Relaxed structures: amorphous Sb36Ge14Te50

A learned potential made each cell by melting and quenching, and DFT then relaxed it at 0 K.

A cell of the glass, with its volume free (14 Ge, 36 Sb and 50 Te atoms), relaxed in r2SCAN+rVV10:
100
Lattice="15.0039 0 0 0 15.0039 0 0 0 15.0039" pbc="T T T"
Sb 3.547 5.415 0.042
Te 0.603 0.555 0.101
Te 9.219 3.671 0.059
Ge 3.518 8.529 0.13
Sb 10.61 9.239 0.315
Te 3.567 2.584 0.666
Te 4.991 12.745 0.688
Sb 14.394 3.327 0.951
Sb 6.574 1.482 1.338
Te 9.112 14.887 1.433
Sb 13.804 9.641 1.49
Te 0.834 11.719 1.456
Te 9.091 7.247 1.631
Te 12.605 5.684 1.755
Te 1.453 6.218 1.85
Sb 13.963 13.818 1.891
Te 12.402 1.739 2.265
Te 3.786 9.815 2.487
Te 11.953 11.485 2.628
Sb 6.744 8.933 2.722
Te 8.045 11.355 3.011
Sb 5.516 14.333 3.032
Ge 10.938 3.934 3.088
Te 5.222 5.647 3.138
Te 2.768 0.094 3.319
Sb 3.622 3.03 3.511
Te 0.783 4.107 3.634
Ge 8.119 2.799 4.002
Te 14.851 8.764 4.009
Sb 3.219 7.414 4.231
Te 11.188 8.577 4.88
Te 8.654 5.298 5.051
Ge 13.005 10.65 5.09
Te 12.562 4.177 5.316
Te 9.659 1.022 5.441
Te 5.897 2.143 5.383
Te 4.171 11.886 5.777
Sb 8.386 11.916 5.901
Te 5.479 8.319 5.978
Te 0.234 12.87 6.026
Sb 12.987 1.431 6.087
Sb 5.824 5.279 6.076
Sb 2.503 14.565 6.17
Te 11.147 12.755 6.341
Te 0.792 2 6.374
Sb 1.79 10.518 6.553
Te 2.816 5.562 6.824
Sb 12.932 7.114 6.769
Sb 9.164 9.277 6.776
Ge 10.179 3.956 6.919
Te 13.453 9.615 8.134
Te 6.441 14.394 8.13
Te 10.539 6.369 8.237
Sb 9.569 0.571 8.302
Ge 4.122 7.523 8.287
Sb 10.913 10.904 8.477
Ge 4.581 12.248 8.512
Sb 4.124 2.795 8.637
Te 6.724 10.514 8.591
Te 12.191 1.906 8.77
Te 8.136 2.961 8.934
Te 14.462 5.299 9.071
Te 6.471 6.209 9.056
Te 2.394 10.557 9.336
Te 1.614 14.455 9.507
Sb 1.422 2.28 9.62
Sb 0.949 7.875 9.687
Sb 7.844 12.629 10.142
Sb 5.766 1.12 10.343
Ge 4.716 4.77 10.38
Sb 12.024 5.172 10.385
Te 12.101 7.982 11.157
Sb 3.245 6.929 11.303
Sb 6.172 9.306 11.517
Sb 3.503 14.659 11.693
Te 5.493 12.073 11.802
Sb 14.886 12.555 11.835
Ge 14.613 8.943 11.912
Te 8.885 10.217 11.875
Sb 8.808 3.432 12.012
Te 9.604 0.421 12.189
Te 8.497 6.547 12.332
Te 2.318 2.172 12.399
Te 5.945 3.638 12.542
Sb 13.914 0.1 12.845
Sb 1.552 5.232 12.884
Te 2.659 10.086 13.098
Te 12.83 3.357 13.26
Ge 10.773 7.353 13.386
Te 12.962 11.113 13.433
Te 14.825 7.237 13.935
Sb 1.959 12.732 13.883
Ge 8.476 13.824 14.033
Sb 5.949 14.808 14.008
Ge 11.395 5.167 14.471
Te 6.221 8.815 14.577
Sb 8.316 11.047 14.584
Sb 12.162 13.619 14.615
Ge 10.844 1.4 14.767
Ge 7.281 6.191 14.766

A cell of the glass, with its volume free (14 Ge, 36 Sb and 50 Te atoms), relaxed in r2SCAN+rVV10:
100
Lattice="15.0301 0 0 0 15.0301 0 0 0 15.0301" pbc="T T T"
Sb 13.487 6.049 0.048
Te 10.441 6.434 0.017
Te 4.965 1.139 0.11
Sb 12.469 3.321 0.122
Ge 6.989 11.884 0.074
Te 10.858 11.385 0.178
Te 8.099 3.61 0.32
Te 7.225 8.902 0.264
Ge 13.739 10.435 0.809
Ge 1.438 3.092 1.002
Ge 4.549 8.942 1.037
Te 4.339 11.767 1.115
Sb 7.679 0.978 1.27
Te 11 0.354 1.737
Sb 14.794 14.897 1.772
Te 1.014 9.209 2.088
Sb 9.988 4.35 2.4
Te 4.513 5.614 2.432
Te 11.812 8.525 2.432
Te 14.372 3.027 2.497
Sb 3.488 2.41 2.676
Te 7.668 12.577 2.707
Sb 10.613 12.702 2.69
Sb 8.269 9.679 2.789
Te 2.355 14.786 2.936
Sb 13.673 12.547 3.132
Sb 14.029 6.952 3.395
Te 8.479 6.443 3.611
Ge 2.083 5.972 3.706
Ge 4.075 11.058 3.705
Sb 1.245 11.361 3.851
Te 8.625 2.55 4.439
Te 5.977 9.256 4.397
Sb 11.15 1.348 4.504
Te 12.252 5.014 4.815
Sb 11.967 10.116 4.77
Te 5.744 0.238 4.887
Sb 5.742 6.169 4.933
Te 1.786 3.517 4.96
Ge 4.875 12.801 5.394
Ge 13.218 13.525 5.597
Te 10.59 13.921 5.831
Te 14.45 0.753 5.922
Te 3.077 7.404 5.885
Sb 13.762 8.243 5.997
Sb 9.64 9.068 6.142
Sb 9.99 6.169 6.256
Sb 0.867 10.112 6.446
Sb 3.718 1.383 6.641
Te 2.691 13.284 6.814
Te 5.456 3.793 6.859
Te 6.688 11.972 7.149
Sb 2.822 5.052 7.476
Te 13.861 11.838 7.548
Sb 7.31 14.683 7.533
Te 10.475 2.698 7.703
Sb 14.254 3.507 7.76
Te 7.247 7.24 7.892
Sb 10.61 10.564 8.389
Te 0.091 6.164 8.639
Sb 0.24 14.694 8.611
Ge 8.107 3.187 8.915
Te 5.116 0.548 9.116
Te 1.373 2.29 9.145
Te 11.263 6.263 9.1
Sb 4.746 9.03 9.295
Ge 3.916 12.872 9.334
Ge 8.588 5.695 9.531
Sb 12.591 8.779 9.514
Sb 12.315 2.753 9.82
Te 12.732 14.998 9.812
Te 2.26 10.271 9.892
Te 3.982 6.331 9.989
Te 8.919 14.056 10.13
Te 8.614 9.689 10.187
Sb 1.436 6.865 11.105
Te 2.096 13.969 11.104
Te 8.605 2.323 11.524
Sb 6.25 3.932 11.54
Te 12.075 11.896 11.658
Ge 7.003 0.092 11.804
Sb 9.223 11.843 11.915
Te 7.639 6.328 11.965
Sb 5.9 9.266 12.01
Te 13.085 6.023 12.242
Te 3.03 2.727 12.322
Ge 0.825 4.427 12.315
Te 5.298 12.077 12.258
Sb 11.974 8.957 12.366
Sb 2.51 11.418 12.51
Sb 10.734 4.514 12.961
Te 13.87 1.757 13.222
Te 14.581 9.232 13.431
Te 3.636 8.413 13.485
Ge 12.211 13.47 13.979
Te 8.476 14.446 14.057
Sb 1.383 1.111 14.198
Sb 5.003 3.813 14.186
Te 14.819 12.805 14.615
Te 1.462 5.44 14.788

A cell of the glass, with its volume free (14 Ge, 36 Sb and 50 Te atoms), relaxed in r2SCAN+rVV10:
100
Lattice="15.0697 0 0 0 15.0697 0 0 0 15.0697" pbc="T T T"
Ge 2.644 1.314 0.13
Te 6.762 5.497 0.117
Te 10.864 1.489 0.967
Te 1.621 8.879 1.033
Te 10.77 9.326 1.146
Sb 14.257 7.253 1.42
Sb 10.37 12.166 1.465
Ge 3.789 7.604 1.574
Te 13.873 11.424 1.567
Sb 1.516 12.336 1.569
Te 4.554 13.618 1.63
Sb 13.142 3.069 1.674
Sb 6.493 10.709 1.761
Te 11.795 5.508 2.029
Sb 8.239 8.443 1.951
Sb 9.13 3.438 2.084
Sb 6.713 1.741 2.424
Sb 3.449 5.029 2.452
Sb 3.164 0.739 2.744
Te 0.631 5.14 2.784
Sb 8.551 14.598 2.782
Te 0.648 14.567 3.082
Te 4.767 9.101 3.527
Te 13.996 8.814 3.752
Te 7.143 12.392 3.989
Te 7.257 5.686 4.218
Te 12.503 13.079 4.322
Te 12.951 2.288 4.426
Ge 9.136 7.746 4.458
Sb 10.326 3.22 4.754
Ge 1.293 7.231 4.85
Sb 10.586 10.905 5.024
Te 3.434 5.375 5.297
Sb 1.439 11.593 5.332
Te 9.097 0.683 5.386
Sb 12.274 7.107 5.378
Te 5.599 2.178 5.727
Ge 5.474 7.193 5.746
Te 1.276 1.697 5.932
Te 3.695 13.314 5.867
Te 7.811 9.347 6.18
Sb 11.551 14.661 6.416
Sb 7.644 4.052 6.63
Te 14.678 6.175 6.736
Te 2.4 9.345 6.792
Te 12.204 9.509 6.91
Te 7.222 13.336 7.235
Te 10.124 6.017 7.429
Ge 4.816 10.583 7.363
Sb 9.965 12.387 7.412
Te 14.886 12.549 7.414
Ge 2.665 0.106 7.467
Sb 14.822 2.993 7.895
Te 5.747 5.491 8.198
Sb 4.592 1.77 8.361
Sb 9.274 8.496 8.524
Ge 6.76 0.247 8.977
Te 8.843 1.833 9.093
Te 3.966 12.377 9.341
Te 1.761 4.277 9.487
Te 4.969 8.731 9.612
Ge 1.459 14.659 9.625
Te 14.264 0.846 9.756
Te 11.912 3.428 9.812
Sb 1.107 12.025 9.941
Te 0.841 8.386 10.04
Sb 14.327 6.032 10.117
Sb 7.271 6.99 10.12
Sb 10.892 14.288 10.083
Ge 9.896 5.229 10.215
Sb 8.661 12.399 10.499
Te 11.535 7.374 10.599
Te 12.707 12.047 10.576
Te 3.156 0.82 11.254
Te 5.983 3.6 11.388
Sb 5.258 10.902 11.422
Te 6.779 14.295 11.442
Ge 8.224 2.082 11.903
Sb 1.135 2.795 12.076
Te 3.711 6.474 12.522
Sb 12.069 2.852 12.587
Te 10.755 0.22 12.697
Sb 1.297 8.075 12.826
Te 8.6 8.923 12.772
Ge 9.543 11.365 12.801
Te 14.512 5.516 12.94
Ge 12.034 11.564 13.042
Te 9.697 4.29 13.061
Te 3.165 10.48 13.266
Sb 11.034 7.488 13.41
Te 13.264 9.307 13.452
Sb 1.209 13.123 13.82
Ge 5.434 3.62 13.894
Sb 3.866 14.33 13.925
Sb 2.801 3.824 14.349
Te 0.173 0.775 14.425
Sb 5.322 7.83 14.412
Te 6.576 1.365 14.676
Te 8.246 12.646 14.699
Sb 12.553 13.33 15.015

A cell of the glass, with its volume free (14 Ge, 36 Sb and 50 Te atoms), relaxed in r2SCAN+rVV10:
100
Lattice="15.029 0 0 0 15.029 0 0 0 15.029" pbc="T T T"
Ge 5.743 14.741 0.021
Te 13.912 6.192 0.186
Sb 3.923 10.66 0.584
Te 2.573 13.169 0.588
Te 10.439 14.495 0.583
Te 0 2.187 0.687
Sb 3.736 1.449 0.843
Sb 14.55 12.576 0.924
Te 10.706 3.386 1.029
Te 6.471 7.747 1.164
Sb 7.423 13.01 1.346
Ge 8.788 1.489 1.463
Te 5.246 3.7 1.772
Ge 9.145 5.256 1.958
Sb 2.337 8.655 2.069
Te 12.003 11.322 2.147
Te 10.878 7.272 2.168
Sb 8.659 9.144 2.325
Sb 13.221 1.344 2.66
Te 5.69 11.132 2.761
Sb 13.655 9.085 2.907
Sb 14.942 14.18 3.3
Te 2.987 0.994 3.549
Sb 1.516 4.041 3.549
Te 0.945 10.697 3.613
Te 4.289 8.057 4.03
Sb 12.377 5.058 4.133
Te 6.866 14.616 4.069
Ge 4.551 13.193 4.316
Sb 5.351 2.525 4.364
Sb 8 4.918 4.4
Te 0.466 6.694 4.416
Sb 12.832 12.555 4.688
Sb 8.793 12.413 4.841
Te 10.766 14.427 4.796
Te 14.28 2.857 4.954
Sb 10.246 3.205 5.011
Sb 9.301 7.601 5.166
Ge 12.861 8.912 5.486
Te 3.386 4.381 5.671
Te 10.697 10.275 6.101
Sb 2.46 7.725 6.163
Ge 1.883 10.378 6.164
Te 11.947 6.585 6.539
Te 5.214 11.691 6.563
Te 7.073 8.06 6.758
Te 1.015 13.789 6.777
Te 4.517 0.756 7.132
Te 14.557 9.768 7.304
Ge 1.783 2.948 7.522
Te 6.394 4.323 7.498
Te 10.851 3.745 7.73
Sb 8.094 12.731 7.738
Sb 13.55 12.883 7.837
Te 13.03 0.693 8.143
Te 8.592 0.936 8.064
Te 0.139 5.151 8.139
Ge 7.896 10.005 8.395
Ge 4.614 13.504 8.376
Sb 8.708 5.433 8.74
Ge 5.497 2.329 9.019
Ge 2.28 13.41 9.035
Ge 10.777 0.237 9.352
Te 10.431 12.689 9.489
Te 12.077 9.066 9.641
Te 5.533 9.777 9.609
Te 3.259 3.575 9.7
Te 1.844 11.006 9.866
Sb 13.919 3.565 10.077
Te 9.314 8.907 10.384
Te 6.268 13.588 10.406
Sb 1.536 0.57 10.481
Ge 7.29 1.177 10.467
Te 2.716 7.42 10.525
Sb 14.165 11.665 10.585
Sb 5.558 5.902 10.836
Te 8.106 4.322 11.235
Te 12.014 5.352 11.254
Ge 13.472 7.588 11.376
Te 10.916 1.387 11.712
Sb 6.551 8.445 11.913
Te 3.658 1.016 12.313
Te 0.712 3.724 12.333
Te 0.516 13.597 12.273
Sb 0.95 6.832 12.713
Sb 3.828 8.992 12.659
Te 11.839 12.352 12.833
Sb 9.495 14.191 12.903
Sb 4.373 13.45 13.042
Te 4.667 4.725 13.247
Te 9.676 7.363 13.551
Te 0.479 9.68 13.631
Sb 13.297 3.754 13.842
Te 7.449 11.439 13.85
Sb 12.898 8.539 13.915
Te 7.488 1.447 14.043
Sb 13.323 14.46 14.02
Sb 3.299 6.815 14.492
Sb 9.71 9.967 14.718
Sb 7.726 5.7 14.766

A cell of the glass, with its volume free (14 Ge, 36 Sb and 50 Te atoms), relaxed in r2SCAN+rVV10:
100
Lattice="15.0164 0 0 0 15.0164 0 0 0 15.0164" pbc="T T T"
Sb 13.94 5.507 0.137
Te 6.354 14.357 0.235
Te 10.621 5.423 0.252
Sb 14.811 8.291 0.833
Te 9.289 1.517 0.986
Te 9.586 9.299 1.021
Sb 0.553 2.278 1.094
Te 5.348 10.795 1.479
Te 13.125 11.836 1.526
Ge 10.918 14.219 1.493
Te 6.718 6.917 1.602
Sb 2.873 14.248 1.935
Sb 11.632 2.998 1.99
Ge 3.539 8.954 2.229
Te 4.485 2.606 2.619
Sb 10.069 6.877 2.554
Ge 7.374 9.337 2.744
Te 14.468 4.21 2.855
Sb 2.94 5.015 2.862
Te 9.062 12.799 2.97
Sb 11.065 10.739 3.093
Te 0.428 14.779 3.211
Sb 7.795 0.923 3.331
Ge 4.731 6.995 3.274
Te 12.678 7.663 3.433
Te 1.653 10.238 3.512
Te 12.01 0.508 3.698
Sb 7.19 3.73 3.669
Sb 3.747 12.239 3.873
Te 10.264 4.093 4.522
Ge 9.882 1.495 4.958
Sb 0.63 7.615 5.438
Ge 1.507 0.432 5.503
Sb 3.916 1.862 5.51
Te 5.738 14.343 5.543
Te 2.353 4.443 5.617
Ge 5.597 7.312 5.566
Te 9.287 9.273 5.655
Sb 12.932 11.8 5.772
Te 5.267 9.885 6.036
Sb 8.15 6.564 6.111
Te 2.133 12.973 6.255
Te 6.648 3.642 6.439
Sb 11.845 7.389 6.354
Ge 13.759 9.32 6.509
Sb 8.212 12.948 6.652
Te 14.101 5.623 6.802
Te 14.367 0.878 6.976
Sb 4.323 5.711 7.335
Sb 10.391 0.51 7.436
Te 2.441 7.991 7.688
Sb 10.814 11.492 7.716
Sb 7.466 10.17 7.794
Ge 4.464 13.523 7.871
Sb 14.372 13.16 7.99
Sb 11.913 2.891 8.169
Te 3.709 1.101 8.462
Te 7.233 7.191 8.705
Te 14.581 9.899 8.934
Sb 8.132 1.207 9.185
Te 11.388 7.431 9.434
Te 7.554 13.475 9.356
Te 11.916 13.493 9.478
Te 9.825 4.218 9.642
Sb 0.471 6.975 9.561
Te 1.553 4.132 9.809
Te 5.124 10.368 10.009
Sb 1.517 0.485 10.24
Te 5.958 3.879 10.243
Sb 11.666 10.133 10.228
Ge 4.576 7.708 10.448
Te 12.724 1.759 10.645
Te 2.421 12.786 10.594
Ge 9.039 7.335 10.793
Te 5.258 0.241 11.461
Te 9.048 9.915 11.481
Te 2.099 7.956 11.702
Sb 3.615 4.214 11.82
Sb 9.149 1.238 12.022
Te 13.498 5.578 12.036
Ge 0.021 3.359 12.08
Sb 11.24 3.717 12.114
Sb 0.393 10.765 12.132
Sb 7.447 4.994 12.351
Sb 2.976 1.483 12.588
Te 13.707 13.075 12.682
Te 6.034 7.407 12.791
Sb 5.546 10.812 12.786
Te 9.815 13.63 12.762
Sb 3.85 13.123 13.1
Ge 6.8 1.155 13.396
Te 13.353 9.05 13.47
Ge 11.983 11.409 14.128
Sb 7.822 12.173 14.146
Te 5.911 3.441 14.333
Te 1.528 4.487 14.354
Te 1.819 11.324 14.615
Te 13.183 1.696 14.682
Te 0.586 13.848 14.847
Te 2.559 7.977 15.014

A cell of the glass, with its volume free (14 Ge, 36 Sb and 50 Te atoms), relaxed in r2SCAN+rVV10:
100
Lattice="14.9021 0 0 0 14.9021 0 0 0 14.9021" pbc="T T T"
Sb 5.191 11.354 0.035
Sb 9.913 8.468 0.067
Te 0.989 2.069 0.285
Te 13.517 14.043 0.449
Te 5.796 3.37 0.602
Ge 8.045 4.716 0.599
Te 10.099 3.088 1.024
Te 2.326 5.483 1.042
Ge 11.854 6.688 0.963
Sb 13.149 11.191 1.013
Te 2.621 13.47 1.527
Te 7.004 13.617 1.576
Te 13.947 8.059 1.81
Sb 4.03 7.775 2.019
Te 10.432 10.542 2.034
Sb 4.758 0.341 2.347
Ge 0.777 0.491 2.598
Te 6.012 10.178 2.568
Te 8.141 6.273 2.686
Ge 8.585 1.614 2.824
Sb 10.902 5.148 3.035
Te 10.722 14.751 2.993
Te 13.287 2.859 3.076
Te 1.893 9.319 3.299
Te 2.504 2.33 3.864
Te 13.578 11.487 3.932
Sb 3.709 11.428 3.974
Sb 0.186 4.705 4.295
Sb 5.949 4.466 4.703
Te 4.222 6.66 4.676
Sb 9.14 12.894 4.678
Te 9.372 3.033 4.999
Te 13.008 6.659 4.972
Te 5.299 14.325 4.958
Sb 11.807 1.331 5.192
Te 1.425 13.42 5.15
Ge 13.7 13.947 5.333
Sb 11.208 11.001 5.495
Te 9.407 7.253 5.941
Sb 7.013 8.917 5.912
Sb 2.958 0.784 6.224
Sb 0.088 8.872 6.378
Sb 7.311 1.335 6.75
Ge 7.532 5.52 6.661
Te 4.113 10.596 6.688
Ge 14.516 3.926 6.809
Te 4.335 3.627 7.049
Sb 11.979 4.733 7.044
Te 9.61 14.479 7.015
Te 14.898 1.397 7.336
Te 8.204 11.151 7.252
Te 12.708 12.579 7.444
Sb 1.527 11.262 7.721
Te 2.02 7.361 7.798
Te 6.163 7.303 8.087
Te 12.893 8.996 8.349
Te 8.114 3.678 8.539
Te 5.629 14.807 8.648
Sb 1.278 4.788 8.743
Ge 12.344 6.498 9.02
Te 11.627 2.407 9.122
Sb 6.033 11.943 9.315
Ge 8.802 8.876 9.354
Ge 5.572 3.926 9.453
Sb 2.131 14.047 9.45
Sb 2.349 9.614 10.009
Te 10.05 6.508 10.262
Sb 9.383 0.034 10.356
Sb 14.08 1.832 10.475
Te 14.191 5.466 10.634
Sb 14.358 13.791 10.617
Te 10.302 10.942 10.665
Te 6.471 9.27 10.884
Sb 14.569 10.357 11.011
Te 2.591 1.625 11.088
Ge 5.288 1.848 11.127
Te 3.45 12.184 11.173
Te 3.138 6.394 11.375
Sb 7.892 12.707 11.509
Ge 10.953 3.73 11.576
Te 8.61 2.323 11.847
Sb 5.972 6.011 11.845
Sb 11.473 14.101 12.192
Te 13.115 8.265 12.307
Te 5.797 14.512 12.744
Te 12.454 1.762 12.949
Ge 5.046 3.694 12.973
Sb 2.407 4.297 13.2
Sb 11.425 10.313 13.244
Te 8.923 5.77 13.322
Ge 0.259 13.658 13.268
Sb 7.41 9.939 13.547
Te 0.695 11.096 13.619
Sb 2.52 0.137 13.871
Te 3.62 9.086 13.982
Sb 5.992 7.539 14.321
Te 9.746 13.498 14.328
Te 13.27 5.055 14.379
Sb 0.409 7.055 14.424
Sb 7.813 0.684 14.48
